Relaxed point defects in AgSbTe2 (R-3m)

Each is one defect in a periodic cell, named by the atoms that it adds and removes. Nearby atoms may have rearranged, and its site needn't be the most stable one. Unless it was free, the lattice is the bulk crystal's, which may come from another functional.

One Ag vacancy (Ag11Sb12Te24), relaxed in r2SCAN+rVV10:
47
Lattice="-8.6275 2.4906 -6.8992 -2.1569 -8.7169 -6.8992 10.7844 -23.6603 13.7985" pbc="T T T"
Sb -8.637 -7.464 -10.352
Te -6.483 -13.679 -8.542
Te -6.457 -6.257 -8.523
Te -8.647 -2.464 -8.523
Ag -4.321 -12.442 -6.875
Ag -6.465 -8.728 -6.875
Ag -4.315 -4.98 -6.899
Ag -6.47 -1.247 -6.899
Te -4.33 -14.955 -5.258
Te -6.495 -3.75 -5.286
Te -2.143 -11.231 -5.233
Te -4.327 -7.448 -5.233
Sb -2.14 -13.65 -3.485
Sb -4.336 -9.975 -3.461
Sb -2.155 -6.238 -3.453
Sb -2.206 -21.16 -3.414
Sb -4.27 -2.465 -3.441
Te -2.174 -1.255 -1.685
Te 0.018 -19.917 -1.641
Te -2.195 -16.211 -1.623
Te 0.01 -12.473 -1.642
Te -2.14 -8.707 -1.626
Ag 0.004 -22.412 -0.003
Ag 2.154 -18.674 0
Ag 0 -14.943 0
Ag -2.154 -11.213 0
Ag -0.004 -7.474 0.003
Te 2.14 -21.179 1.626
Te -0.01 -17.413 1.642
Te 2.195 -13.676 1.623
Te -0.018 -9.97 1.641
Te 2.174 -28.632 1.685
Sb 4.27 -27.421 3.441
Sb 2.206 -8.726 3.414
Sb 2.155 -23.648 3.453
Sb 4.336 -19.911 3.461
Sb 2.14 -16.236 3.485
Te 4.327 -22.439 5.233
Te 2.143 -18.656 5.233
Te 6.495 -26.137 5.286
Te 4.33 -14.932 5.258
Ag 6.465 -21.158 6.875
Ag 4.321 -17.445 6.875
Te 8.647 -27.423 8.523
Te 6.457 -23.63 8.523
Te 6.483 -16.208 8.542
Sb 8.637 -22.423 10.352
